Relaxed point defects in CdIn4As4S (R3m)

Each is one defect in a periodic cell, named by the atoms that it adds and removes. Nearby atoms may have rearranged, and its site needn't be the most stable one. Unless it was free, the lattice is the bulk crystal's, which may come from another functional.

Ru in place of one In atom (As28Cd7In27RuS7, charge -3), loosely relaxed in r2SCAN+rVV10:
70
Lattice="-8.5509 -7.4053 0 2.1377 -11.1079 0 0 -2.4684 17.4208" pbc="T T T"
Cd -8.538 -7.467 0.026
Cd -4.261 -14.852 0.076
Cd -6.418 -11.136 0.092
Cd -2.146 -11.108 0.086
Cd -0.013 -7.462 0.094
Cd -4.28 -7.408 0.095
Cd -2.125 -3.722 0.101
S -6.41 -16.11 0.771
S 0.004 -12.351 0.933
S -6.412 -8.659 0.948
S -4.277 -12.377 0.955
S -2.161 -8.661 0.98
S 0.005 -4.979 0.963
S -4.26 -4.943 0.966
Ru -6.406 -15.909 3.072
In -4.361 -12.444 3.515
In 0.073 -12.193 3.489
In -6.412 -8.445 3.512
In -4.344 -4.979 3.543
In 0.043 -5.039 3.531
In -2.072 -8.782 3.566
As -4.609 -17.002 4.082
As 0.368 -9.628 4.091
As 0.045 -2.496 4.237
As -6.433 -13.897 4.255
As -2.079 -13.529 4.251
As -4.352 -9.912 4.264
As -2.164 -6.244 4.28
In -4.279 -17.247 6.724
In 0.005 -9.828 6.736
In -6.42 -13.561 6.875
In -2.158 -13.558 6.892
In -4.286 -9.867 6.905
In -2.121 -6.183 6.909
In -0.006 -2.42 6.878
As -6.409 -18.466 7.756
As -4.274 -14.82 7.794
As -6.429 -11.095 7.805
As -2.111 -11.085 7.769
As -4.297 -7.388 7.773
As 0.019 -7.419 7.817
As -2.131 -3.695 7.78
In -6.415 -18.509 10.391
In -4.268 -14.809 10.426
In -6.416 -11.106 10.438
In -2.138 -11.102 10.411
In -4.284 -7.407 10.408
In -0.005 -7.42 10.438
In -2.135 -3.699 10.417
As -6.4 -16.056 11.339
As -2.121 -16.052 11.33
As -4.269 -12.348 11.339
As 0.005 -12.345 11.32
As -6.414 -8.641 11.33
As -2.145 -8.648 11.337
As 0.003 -4.953 11.328
In -6.416 -16.051 13.987
In -2.126 -16.035 13.98
In -4.289 -12.335 13.992
In -0.011 -12.324 13.974
In -6.418 -8.626 13.98
In -2.153 -8.635 13.984
In -0.008 -4.943 13.972
As -0.003 -2.48 14.836
As -4.256 -17.272 14.871
As -6.416 -13.588 14.889
As -2.136 -13.576 14.882
As -4.28 -9.877 14.893
As -0.011 -9.87 14.881
As -2.13 -6.178 14.897

Ru in place of one In atom (As28Cd7In27RuS7, charge -2, atomic moments summing to 0.8 μB), loosely relaxed in r2SCAN+rVV10:
70
Lattice="-8.5509 -7.4053 0 2.1377 -11.1079 0 0 -2.4684 17.4208" pbc="T T T"
Cd -4.251 -14.85 0.058
Cd -6.405 -11.152 0.068
Cd -2.137 -11.121 0.067
Cd 0.005 -7.461 0.08
Cd -4.273 -7.415 0.07
Cd -2.113 -3.731 0.073
S -6.394 -16.151 0.768
S 0.013 -12.362 0.926
S -6.397 -8.674 0.935
S -4.252 -4.948 0.947
S -4.271 -12.385 0.951
S -2.147 -8.667 0.957
S 0.013 -4.983 0.955
Ru -6.443 -15.907 3.064
In -4.385 -12.433 3.497
In 0.076 -12.202 3.463
In -2.076 -8.746 3.515
In -6.425 -8.459 3.478
In 0.04 -5.028 3.508
In -4.357 -4.936 3.499
As -4.601 -17.013 4.106
As 0.33 -9.648 4.137
As -6.446 -13.891 4.288
As -2.091 -13.506 4.252
As -4.338 -9.895 4.259
As -2.186 -6.212 4.27
As 0.044 -2.488 4.251
In -4.304 -17.228 6.752
In 0.016 -9.826 6.782
In -6.425 -13.552 6.904
In -2.157 -13.548 6.898
In -4.287 -9.854 6.906
In -2.137 -6.17 6.91
In -0.009 -2.422 6.896
As -6.409 -18.472 7.773
As -4.275 -14.804 7.799
As -6.423 -11.086 7.803
As -2.113 -11.075 7.764
As -4.312 -7.376 7.76
As 0.005 -7.406 7.814
As -2.137 -3.689 7.782
In -6.414 -18.506 10.411
In -4.271 -14.807 10.434
In -6.414 -11.105 10.441
In -2.138 -11.097 10.412
In -4.29 -7.397 10.404
In -0.012 -7.419 10.441
In -2.139 -3.695 10.425
As -6.405 -16.05 11.335
As -2.126 -16.051 11.33
As -4.265 -12.345 11.331
As 0.003 -12.341 11.318
As -6.41 -8.64 11.324
As -2.151 -8.645 11.33
As 0.002 -4.952 11.315
In -6.415 -16.054 13.987
In -2.127 -16.044 13.98
In -4.28 -12.342 13.986
In -0.008 -12.331 13.975
In -6.41 -8.633 13.974
In -2.148 -8.642 13.983
In -0.002 -4.953 13.957
As 0.005 -2.492 14.809
As -4.257 -17.283 14.863
As -6.41 -13.591 14.873
As -2.132 -13.585 14.872
As -4.275 -9.884 14.878
As -0.005 -9.878 14.874
As -2.125 -6.183 14.878
Cd -8.526 -9.981 17.408

Ru in place of one In atom (As28Cd7In27RuS7, atomic moments summing to 0.7 μB), relaxed in r2SCAN+rVV10:
70
Lattice="-8.5509 -7.4053 0 2.1377 -11.1079 0 0 -2.4684 17.4208" pbc="T T T"
Cd -6.408 -18.507 0.004
Cd -4.274 -14.812 0.018
Cd 0.008 -7.393 0.039
Cd -2.145 -3.704 0.024
S -6.409 -16.048 0.926
S -4.255 -12.334 0.888
S 0.009 -12.337 0.914
S -6.417 -8.655 0.899
S -2.138 -8.631 0.91
S -4.286 -4.948 0.924
S -0.002 -4.921 0.933
In -6.429 -16.042 3.435
In -4.284 -12.327 3.398
In -0.005 -12.33 3.421
In -6.422 -8.627 3.408
In -2.13 -8.636 3.423
In -4.305 -4.939 3.437
In -0.01 -4.9 3.448
As -6.414 -13.57 4.27
As -2.144 -13.576 4.266
As -4.273 -9.869 4.265
As 0.006 -9.885 4.33
As -6.436 -6.186 4.325
As -2.14 -6.17 4.269
As 0.002 -2.437 4.329
In -6.428 -13.574 6.923
In -2.148 -13.564 6.919
In -4.278 -9.857 6.919
In -2.142 -6.161 6.914
In -4.313 -17.3 6.996
In 0.015 -9.894 7.004
In -0.003 -2.417 6.999
As -4.281 -14.812 7.793
As -6.406 -11.106 7.793
As -2.154 -11.115 7.816
As -4.264 -7.402 7.806
As -0.007 -7.405 7.803
As -2.14 -3.701 7.793
As -6.419 -18.504 8.1
In -4.323 -14.882 10.436
In -6.416 -11.048 10.435
In -2.082 -3.653 10.436
Ru -6.394 -18.547 10.486
In -2.166 -11.168 10.469
In 0.017 -7.451 10.453
In -4.235 -7.372 10.452
As -6.436 -16.29 11.232
As 0.149 -12.211 11.223
As -6.513 -8.498 11.211
As -2.102 -15.993 11.309
As -4.339 -12.39 11.319
As -2.139 -8.677 11.321
As 0.037 -4.949 11.314
In -6.422 -16.078 13.931
In 0.029 -12.302 13.913
In -6.429 -8.599 13.907
In -2.131 -16.023 13.958
In -4.287 -12.336 13.962
In -2.136 -8.625 13.963
In 0 -4.917 13.962
As -4.26 -17.269 14.838
As -6.414 -13.607 14.809
As -2.109 -13.551 14.797
As -4.286 -9.866 14.805
As -2.13 -6.165 14.846
As 0.016 -2.454 14.825
As -0.002 -9.871 14.859
Cd -6.414 -13.599 17.414
Cd -2.114 -13.559 17.403
Cd -4.288 -9.873 17.412

Ru in place of one In atom (As28Cd7In27RuS7, atomic moments summing to 0.8 μB), relaxed in HSE06:
70
Lattice="-8.5509 -7.4053 0 2.1377 -11.1079 0 0 -2.4684 17.4208" pbc="T T T"
Cd -6.408 -18.506 0.002
Cd -4.274 -14.812 0.013
Cd 0.008 -7.395 0.032
Cd -2.143 -3.704 0.021
S -6.409 -16.047 0.938
S -4.258 -12.336 0.903
S 0.01 -12.338 0.926
S -6.416 -8.653 0.914
S -2.135 -8.633 0.925
S -4.284 -4.946 0.936
S 0.001 -4.924 0.944
In -6.427 -16.043 3.443
In -4.282 -12.327 3.407
In -0.004 -12.328 3.429
In -6.425 -8.625 3.417
In -2.131 -8.637 3.432
In -4.306 -4.939 3.443
In -0.009 -4.9 3.453
As -4.297 -17.293 4.338
As -6.413 -13.57 4.273
As -2.142 -13.576 4.272
As -4.276 -9.868 4.27
As 0.006 -9.884 4.34
As -2.141 -6.169 4.272
As 0.001 -2.437 4.335
In -6.426 -13.571 6.924
In -2.149 -13.567 6.923
In -4.281 -9.859 6.92
In -2.141 -6.159 6.915
In -4.315 -17.3 7.007
In 0.016 -9.892 7.013
In -0.004 -2.414 7.003
As -4.283 -14.812 7.793
As -6.408 -11.105 7.792
As -2.154 -11.116 7.809
As -4.263 -7.403 7.8
As -0.005 -7.403 7.8
As -2.138 -3.699 7.794
As -6.421 -18.505 8.094
In -4.323 -14.893 10.434
In -6.421 -11.047 10.433
In 0.019 -7.456 10.447
In -4.232 -7.372 10.445
In -2.081 -3.643 10.437
Ru -6.393 -18.555 10.489
In -2.175 -11.157 10.458
As -6.437 -16.291 11.226
As 0.129 -12.199 11.213
As -6.495 -8.499 11.207
As -2.098 -15.996 11.304
As -4.34 -12.396 11.305
As -2.137 -8.671 11.315
As 0.034 -4.953 11.306
In -6.42 -16.083 13.92
In 0.03 -12.301 13.902
In -6.428 -8.601 13.897
In -2.131 -16.021 13.952
In -4.286 -12.336 13.951
In -2.139 -8.627 13.959
In 0.002 -4.921 13.956
As -4.259 -17.271 14.828
As -6.411 -13.61 14.8
As -2.107 -13.55 14.793
As -4.289 -9.867 14.803
As -0.002 -9.871 14.848
As -2.131 -6.166 14.837
As 0.015 -2.454 14.816
Cd -6.414 -13.597 17.411
Cd -2.115 -13.561 17.405
Cd -4.286 -9.873 17.415

Ru in place of one In atom (As28Cd7In27RuS7, charge -1, atomic moments summing to 1.5 μB), relaxed in HSE06:
70
Lattice="-8.5509 -7.4053 0 2.1377 -11.1079 0 0 -2.4684 17.4208" pbc="T T T"
Cd -4.264 -14.813 0.01
Cd -6.412 -11.121 0.002
Cd -0.001 -7.411 0.021
S -6.406 -16.049 0.925
S -4.268 -12.343 0.923
S 0.001 -12.345 0.91
S -6.41 -8.648 0.91
S -2.143 -8.644 0.922
S -4.267 -4.944 0.927
S 0.001 -4.941 0.927
In -6.427 -16.045 3.428
In -4.288 -12.334 3.428
In -0.015 -12.333 3.414
In -6.424 -8.629 3.411
In -2.15 -8.636 3.427
In -4.29 -4.935 3.434
In -0.012 -4.926 3.432
As -6.419 -13.581 4.291
As -2.143 -13.58 4.288
As -4.283 -9.873 4.29
As -0.007 -9.88 4.294
As -6.422 -6.179 4.295
As -2.14 -6.175 4.291
As -0.005 -2.462 4.274
In -0.005 -2.414 6.933
In -4.334 -17.325 6.96
In -6.425 -13.582 6.955
In -2.152 -13.582 6.952
In -4.281 -9.871 6.952
In 0.035 -9.922 6.963
In -2.134 -6.174 6.951
As -4.285 -14.844 7.807
As -6.425 -11.108 7.798
As -2.141 -11.122 7.818
As -4.276 -7.404 7.809
As 0.002 -7.439 7.813
As -2.122 -3.702 7.798
As -6.42 -18.539 7.979
Ru -6.398 -18.525 10.42
In -4.347 -14.915 10.467
In -2.139 -11.182 10.484
In -6.419 -11.008 10.454
In 0.047 -7.481 10.477
In -4.268 -7.395 10.468
In -2.073 -3.608 10.454
As -6.435 -16.31 11.312
As -2.089 -15.999 11.292
As -4.339 -12.396 11.294
As 0.168 -12.183 11.258
As -2.14 -8.678 11.306
As -6.531 -8.482 11.251
As 0.039 -4.957 11.294
In -6.416 -16.053 13.947
In -2.136 -16.024 13.939
In -4.284 -12.336 13.942
In 0.013 -12.31 13.903
In -6.413 -8.607 13.894
In -2.133 -8.637 13.947
In 0.004 -4.914 13.942
As -4.257 -17.273 14.835
As -6.411 -13.585 14.824
As -2.118 -13.559 14.805
As -4.28 -9.869 14.81
As -2.128 -6.168 14.818
As 0.015 -2.451 14.814
As 0.005 -9.874 14.85
Cd -2.132 -13.571 17.407
Cd -8.547 -9.873 17.413
Cd -4.279 -9.875 17.409
Cd -2.135 -6.175 17.417

Ru in place of one In atom (As28Cd7In27RuS7, charge -3), relaxed in HSE06:
70
Lattice="-8.5509 -7.4053 0 2.1377 -11.1079 0 0 -2.4684 17.4208" pbc="T T T"
Cd -6.416 -11.125 0.001
Cd 0 -7.43 0.005
S -6.395 -16.049 0.91
S -4.281 -12.353 0.938
S -0.004 -12.35 0.89
S -2.145 -8.656 0.913
S -6.405 -8.647 0.897
S 0.005 -4.963 0.919
S -4.243 -4.936 0.913
In -6.426 -16.041 3.414
In -4.299 -12.331 3.447
In -0.019 -12.319 3.397
In -6.436 -8.622 3.401
In -2.157 -8.633 3.422
In -4.283 -4.922 3.425
In -0.016 -4.926 3.426
As -6.429 -13.582 4.311
As -2.143 -13.567 4.297
As -4.296 -9.865 4.301
As -0.011 -9.869 4.283
As -6.416 -6.167 4.278
As -2.142 -6.171 4.303
As -0.016 -2.458 4.261
In -0.004 -2.357 6.933
In -4.356 -17.35 6.959
In -6.431 -13.591 6.99
In -2.157 -13.578 6.977
In 0.063 -9.954 6.974
In -4.276 -9.878 6.979
In -2.126 -6.177 6.98
As -4.284 -14.86 7.826
As -6.44 -11.101 7.802
As 0.002 -7.462 7.843
As -4.28 -7.403 7.825
As -2.113 -3.691 7.798
As -2.134 -11.123 7.857
As -6.408 -18.529 8.072
Ru -6.351 -18.593 10.418
In -4.391 -14.938 10.505
In -6.43 -10.965 10.465
In 0.095 -7.488 10.531
In -4.247 -7.406 10.496
In -2.092 -3.56 10.465
In -2.15 -11.222 10.55
As 0.217 -12.136 11.227
As -6.522 -8.455 11.247
As -6.434 -16.431 11.272
As -2.096 -15.991 11.279
As -4.39 -12.404 11.3
As -2.112 -8.69 11.3
As 0.024 -4.934 11.27
In -6.422 -16.036 13.884
In -2.144 -16.023 13.92
In -4.302 -12.335 13.938
In -0.011 -12.302 13.857
In -6.396 -8.605 13.877
In -2.119 -8.64 13.929
In 0.005 -4.889 13.912
As -4.27 -17.264 14.822
As -6.429 -13.581 14.827
As -2.131 -13.561 14.804
As -4.27 -9.863 14.818
As 0.019 -9.874 14.839
As -2.122 -6.16 14.797
As 0.005 -2.426 14.797
Cd -4.253 -17.284 17.417
Cd -2.149 -13.581 17.402
Cd -8.545 -9.875 17.395
Cd -4.271 -9.874 17.41
Cd -2.115 -6.177 17.393

Ru in place of one In atom (As28Cd7In27RuS7, charge -2, atomic moments summing to 0.8 μB), relaxed in HSE06:
70
Lattice="-8.5509 -7.4053 0 2.1377 -11.1079 0 0 -2.4684 17.4208" pbc="T T T"
Cd 0.004 -7.409 0.012
S -6.402 -16.046 0.923
S -4.271 -12.34 0.922
S 0.003 -12.339 0.902
S -6.415 -8.647 0.9
S -2.138 -8.643 0.921
S -4.265 -4.938 0.923
S 0 -4.939 0.932
In -6.428 -16.042 3.43
In -4.292 -12.325 3.43
In -0.012 -12.317 3.41
In -6.433 -8.618 3.406
In -2.143 -8.633 3.43
In -4.297 -4.926 3.436
In -0.013 -4.911 3.443
As -4.287 -17.28 4.307
As -6.421 -13.574 4.296
As -2.142 -13.567 4.287
As -4.289 -9.86 4.287
As -0.005 -9.872 4.313
As -2.143 -6.167 4.289
As -0.009 -2.446 4.291
In -4.374 -17.341 6.995
In -6.431 -13.578 6.971
In -2.159 -13.566 6.963
In -4.28 -9.863 6.96
In 0.072 -9.94 7.009
In -2.129 -6.162 6.957
In -0.012 -2.341 6.968
As -4.286 -14.843 7.811
As -6.439 -11.092 7.786
As -2.142 -11.108 7.834
As -4.277 -7.39 7.805
As -0.002 -7.438 7.827
As -2.122 -3.684 7.792
As -6.416 -18.523 8.147
In -6.443 -10.979 10.444
Ru -6.343 -18.658 10.541
In -4.383 -14.931 10.482
In -2.211 -11.192 10.514
In 0.102 -7.476 10.508
In -4.186 -7.37 10.467
In -2.098 -3.564 10.457
As -6.426 -16.415 11.249
As 0.116 -12.14 11.22
As -6.41 -8.475 11.248
As -2.097 -15.979 11.283
As -4.409 -12.406 11.296
As -2.092 -8.68 11.302
As 0.017 -4.931 11.271
In -6.421 -16.057 13.873
In -2.137 -16.02 13.926
In -4.301 -12.335 13.934
In -0.002 -12.295 13.859
In -6.395 -8.598 13.884
In -2.124 -8.634 13.936
In 0.006 -4.895 13.916
As -4.265 -17.26 14.825
As -6.426 -13.597 14.809
As -2.123 -13.552 14.795
As -4.273 -9.868 14.816
As 0.014 -9.87 14.845
As -2.123 -6.159 14.809
As 0.01 -2.428 14.792
Cd -4.264 -17.278 17.418
Cd -6.418 -13.594 17.407
Cd -2.134 -13.568 17.394
Cd -8.547 -9.865 17.389
Cd -4.275 -9.874 17.41
Cd -2.131 -6.173 17.407

Rh in place of one Cd atom (As28Cd6In28RhS7, charge +1, atomic moments summing to 1.7 μB), loosely relaxed in r2SCAN+rVV10:
70
Lattice="-8.5509 -7.4053 0 2.1377 -11.1079 0 0 -2.4684 17.4208" pbc="T T T"
Cd -4.278 -14.816 0.03
Cd -6.423 -11.102 0.011
Cd -2.148 -11.106 0.015
Cd -4.277 -7.389 0.024
Cd 0.004 -7.425 0.028
Cd -2.115 -3.717 0.01
Rh 2.125 -11.106 0.154
S -6.402 -16.209 0.817
S 0.142 -12.276 0.765
S -6.566 -8.546 0.769
S -4.284 -12.341 0.909
S -2.147 -8.645 0.911
S 0.013 -4.956 0.909
S -4.264 -4.923 0.906
In 0.022 -12.308 3.32
In -6.449 -8.604 3.328
In -6.423 -16.056 3.364
In -4.293 -12.324 3.415
In -2.148 -8.624 3.418
In -4.28 -4.921 3.416
In -0.017 -4.928 3.418
As -6.42 -13.594 4.239
As -2.116 -13.55 4.217
As -4.304 -9.854 4.235
As -0.003 -2.457 4.236
As -0.002 -9.873 4.256
As -6.416 -6.169 4.252
As -2.146 -6.169 4.291
In -4.29 -17.284 6.914
In -6.43 -13.585 6.901
In -2.122 -13.553 6.883
In -4.297 -9.859 6.905
In -0.006 -9.864 6.924
In -2.159 -6.17 6.944
In -0.01 -2.453 6.896
As -4.262 -14.808 7.749
As -6.419 -18.52 7.813
As -6.423 -11.117 7.78
As -2.14 -11.106 7.796
As -4.295 -7.418 7.828
As -0.007 -7.402 7.817
As -2.134 -3.698 7.798
In -4.272 -14.805 10.403
In -6.417 -11.097 10.433
In -2.138 -3.7 10.449
In -6.422 -18.518 10.465
In -2.113 -11.118 10.462
In -4.305 -7.425 10.485
In -0.004 -7.371 10.474
As -2.142 -16.055 11.304
As -6.405 -16.041 11.297
As -4.267 -12.349 11.291
As -2.132 -8.651 11.316
As 0.028 -12.371 11.403
As -6.446 -8.669 11.411
As 0.008 -4.905 11.383
In -2.137 -16.062 13.943
In -6.41 -16.049 13.936
In -4.278 -12.345 13.931
In -2.119 -8.648 13.952
In -0.018 -12.355 14.078
In -6.375 -8.638 14.077
In 0.008 -4.948 14.05
As -6.384 -13.597 14.841
As -2.162 -13.611 14.844
As -2.143 -6.193 14.842
As -4.278 -17.269 14.858
As -4.233 -9.903 14.854
As 0.021 -9.87 14.853
As 0.008 -2.486 15.161

Rh in place of one Cd atom (As28Cd6In28RhS7, charge +3), relaxed in r2SCAN+rVV10:
70
Lattice="-8.5509 -7.4053 0 2.1377 -11.1079 0 0 -2.4684 17.4208" pbc="T T T"
Cd -4.211 -14.733 0.035
Cd -6.458 -11.079 0.038
Cd -2.138 -11.084 0.028
Cd -4.308 -7.353 0.037
Cd -0.01 -7.429 0.035
Cd -2.103 -3.766 0.04
Rh 2.064 -11.041 0.177
S -6.311 -16.211 0.768
S 0.192 -12.328 0.76
S -6.683 -8.466 0.754
S -4.287 -12.29 0.91
S -2.161 -8.631 0.899
S 0.029 -4.978 0.923
S -4.264 -4.91 0.918
In -6.407 -16.077 3.347
In 0.033 -12.33 3.329
In -6.478 -8.598 3.336
In -4.292 -12.326 3.416
In -2.154 -8.627 3.411
In -4.272 -4.924 3.431
In -0.013 -4.948 3.436
As -6.413 -13.614 4.227
As -2.118 -13.55 4.216
As -4.319 -9.852 4.217
As 0 -9.879 4.23
As -6.409 -6.171 4.258
As -2.146 -6.179 4.295
As -0.002 -2.476 4.252
In -4.282 -17.289 6.915
In -6.415 -13.601 6.889
In -2.107 -13.552 6.876
In -4.296 -9.861 6.891
In 0.009 -9.866 6.896
In -2.152 -6.173 6.94
In 0.002 -2.463 6.907
As -4.248 -14.81 7.742
As -6.415 -18.52 7.806
As -6.412 -11.129 7.773
As -2.131 -11.099 7.777
As -4.288 -7.424 7.821
As -0.001 -7.404 7.806
As -2.13 -3.7 7.798
In -6.401 -18.511 10.443
In -4.244 -14.798 10.383
In -6.39 -11.102 10.417
In -2.084 -11.106 10.439
In -2.117 -3.705 10.433
In -4.281 -7.423 10.463
In 0.023 -7.376 10.451
As -2.126 -16.052 11.298
As -6.383 -16.025 11.295
As -4.237 -12.339 11.286
As -2.114 -8.639 11.321
As 0.05 -12.365 11.392
As -6.431 -8.661 11.393
As 0.025 -4.894 11.381
In -2.108 -16.053 13.918
In -6.376 -16.028 13.919
In -4.237 -12.322 13.918
In -2.087 -8.639 13.948
In -0.006 -12.337 14.049
In -6.354 -8.611 14.038
In 0.031 -4.988 14.024
As -4.262 -17.243 14.866
As -6.352 -13.556 14.865
As -2.134 -13.604 14.855
As -4.23 -9.874 14.862
As 0.056 -9.848 14.859
As -2.131 -6.171 14.868
As 0.029 -2.455 15.241

Rh in place of one Cd atom (As28Cd6In28RhS7, charge -1, atomic moments summing to 1.6 μB), loosely relaxed in r2SCAN+rVV10:
70
Lattice="-8.5509 -7.4053 0 2.1377 -11.1079 0 0 -2.4684 17.4208" pbc="T T T"
Cd -4.347 -14.896 0.018
Cd -6.386 -11.088 0.005
Cd -2.134 -11.139 0.033
Cd -4.231 -7.407 0.008
Cd 0.043 -7.426 0.034
Cd -2.124 -3.61 0.011
Rh -8.467 -7.492 0.261
S -6.456 -16.263 0.809
S 0.096 -12.213 0.826
S -6.391 -8.609 0.83
S -4.295 -12.397 0.898
S -2.116 -8.652 0.909
S -4.258 -4.916 0.886
S 0.006 -4.919 0.887
In -6.443 -16.053 3.301
In -0.011 -12.309 3.318
In -6.417 -8.624 3.324
In -4.293 -12.338 3.397
In -2.143 -8.635 3.407
In -4.294 -4.93 3.387
In -0.012 -4.913 3.389
As -6.427 -13.599 4.232
As -2.128 -13.57 4.237
As -6.433 -6.171 4.232
As -0.006 -2.445 4.229
As -4.286 -9.873 4.257
As 0.002 -9.873 4.27
As -2.143 -6.166 4.265
In -4.291 -17.281 6.883
In -6.43 -13.587 6.887
In -2.14 -13.566 6.89
In -4.288 -9.874 6.908
In -0.009 -9.867 6.918
In -2.155 -6.171 6.917
In -0.01 -2.459 6.882
As -6.415 -18.521 7.798
As -4.274 -14.817 7.773
As -6.424 -11.122 7.781
As -2.138 -11.114 7.807
As -4.292 -7.414 7.805
As -0.006 -7.405 7.812
As -2.136 -3.703 7.792
In -4.28 -14.803 10.433
In -6.428 -11.098 10.439
In -6.423 -18.517 10.453
In -2.126 -11.111 10.469
In -4.304 -7.406 10.469
In -0.005 -7.374 10.474
In -2.137 -3.688 10.45
As -6.411 -16.047 11.318
As -2.137 -16.044 11.322
As -4.277 -12.343 11.316
As -2.137 -8.638 11.319
As 0.015 -12.353 11.376
As -6.431 -8.654 11.368
As 0.001 -4.914 11.372
In -6.426 -16.043 13.98
In -2.147 -16.037 13.987
In -4.277 -12.332 13.979
In -2.136 -8.627 13.977
In 0.073 -12.384 14.062
In -6.501 -8.685 14.05
In 0 -4.825 14.055
As -4.28 -17.294 14.835
As -6.417 -13.576 14.826
As -2.135 -13.574 14.847
As -4.273 -9.864 14.83
As -0.003 -9.883 14.847
As -2.123 -6.162 14.832
As 0.001 -2.465 15.209

Rh in place of one Cd atom (As28Cd6In28RhS7, charge -3), loosely relaxed in r2SCAN+rVV10:
70
Lattice="-8.5509 -7.4053 0 2.1377 -11.1079 0 0 -2.4684 17.4208" pbc="T T T"
Cd -1.986 -11.037 0.026
Cd -6.374 -11.107 0.096
Cd -4.396 -7.421 0.057
Cd -1.9 -3.524 0.084
Rh 1.626 -10.306 0.453
S -6.036 -15.544 0.643
S 0.051 -5.045 0.843
S -4.135 -12.247 0.901
S 0.18 -12.122 0.895
S -6.485 -8.648 0.885
S -4.058 -4.907 0.899
S -2.24 -8.612 0.96
In -6.553 -16.631 2.861
In -6.415 -8.705 3.344
In 0.051 -5.059 3.336
In -4.405 -12.517 3.385
In -0.052 -12.377 3.375
In -4.305 -5.006 3.392
In -2.201 -8.756 3.455
As -6.472 -13.967 4.099
As -2.175 -13.649 4.247
As -2.147 -6.253 4.249
As -6.465 -6.235 4.202
As -0.02 -2.561 4.201
As -4.34 -10.031 4.275
As -0.072 -9.959 4.38
In -6.468 -13.65 6.729
In -4.317 -17.291 6.841
In -0.012 -2.496 6.834
In -2.173 -13.608 6.893
In -4.337 -9.919 6.908
In -2.162 -6.22 6.886
In -0.068 -9.899 6.999
As -2.142 -3.736 7.749
As -6.426 -18.554 7.787
As -4.326 -14.833 7.768
As -6.46 -11.199 7.764
As -4.319 -7.443 7.786
As -2.204 -11.16 7.859
As -0.014 -7.412 7.85
In -6.413 -18.507 10.439
In -4.315 -14.789 10.425
In -6.461 -11.106 10.425
In -4.33 -7.404 10.45
In -2.106 -3.69 10.392
In -2.164 -11.102 10.508
In -0.014 -7.335 10.515
As -2.127 -16.012 11.244
As -6.428 -16.039 11.348
As 0.01 -12.351 11.324
As -2.163 -8.61 11.34
As -4.313 -12.337 11.354
As -6.441 -8.663 11.386
As -0.011 -4.879 11.459
In -2.111 -15.926 13.899
In -6.455 -15.962 14.037
In -4.304 -12.274 14.03
In 0.102 -12.313 13.998
In -2.182 -8.528 14.012
In -6.582 -8.626 14.108
In -0.021 -4.636 14.193
As -4.225 -17.187 14.721
As -2.115 -13.488 14.829
As -0.056 -9.821 14.808
As -6.45 -13.497 14.891
As -4.319 -9.791 14.864
As -2.134 -6.056 14.876
As -0.072 -2.272 15.419
Cd -3.835 -17.105 17.287
Cd 0.076 -10.416 17.358

Rh in place of one Cd atom (As28Cd6In28RhS7, charge -2, atomic moments summing to 0.8 μB), loosely relaxed in r2SCAN+rVV10:
70
Lattice="-8.5509 -7.4053 0 2.1377 -11.1079 0 0 -2.4684 17.4208" pbc="T T T"
Cd -2.03 -11.034 0.002
Cd -4.404 -7.452 0.041
Cd -1.993 -3.613 0.035
Cd -6.369 -11.133 0.069
Rh 1.458 -10.337 0.336
S -6.212 -15.666 0.688
S 0.101 -12.211 0.832
S -4.161 -12.281 0.922
S -6.457 -8.702 0.886
S -2.234 -8.611 0.946
S 0.025 -5.039 0.853
S -4.143 -4.939 0.895
In -6.409 -16.387 3.05
In 0.018 -12.398 3.318
In -6.369 -8.743 3.331
In -4.315 -12.469 3.416
In -2.154 -8.726 3.437
In -4.257 -4.998 3.394
In 0.056 -5.045 3.351
As -6.414 -13.845 4.164
As -2.107 -13.644 4.246
As -6.389 -6.274 4.209
As 0.023 -2.559 4.212
As -4.273 -10 4.302
As 0.012 -9.956 4.268
As -2.114 -6.246 4.272
In -6.435 -13.619 6.801
In -4.296 -17.29 6.855
In -2.132 -13.598 6.893
In -4.294 -9.904 6.938
In 0.001 -9.877 6.923
In -2.151 -6.206 6.916
In 0.001 -2.493 6.85
As -6.406 -18.549 7.786
As -4.286 -14.826 7.761
As -6.433 -11.167 7.782
As -2.13 -11.137 7.815
As -4.306 -7.431 7.803
As 0.005 -7.412 7.832
As -2.121 -3.73 7.783
In -6.423 -18.51 10.447
In -4.303 -14.786 10.42
In -6.462 -11.095 10.443
In -2.112 -3.696 10.433
In -2.135 -11.108 10.476
In -4.345 -7.405 10.468
In -0.015 -7.341 10.503
As -6.423 -16.036 11.323
As -2.141 -16.023 11.273
As -4.299 -12.326 11.319
As -2.166 -8.619 11.301
As 0.012 -12.355 11.357
As -6.459 -8.656 11.414
As -0.006 -4.891 11.46
In -2.159 -15.957 13.927
In -6.469 -15.966 13.998
In -4.33 -12.278 13.988
In 0.052 -12.324 14.041
In -2.215 -8.552 13.956
In -6.593 -8.641 14.138
In -0.047 -4.694 14.194
As -4.281 -17.21 14.777
As -2.165 -13.507 14.818
As -0.076 -9.813 14.768
As -2.171 -6.098 14.846
As -6.457 -13.517 14.874
As -4.329 -9.811 14.854
As -0.105 -2.324 15.411
Cd -0.036 -10.147 17.346
Cd -3.964 -17.136 17.352
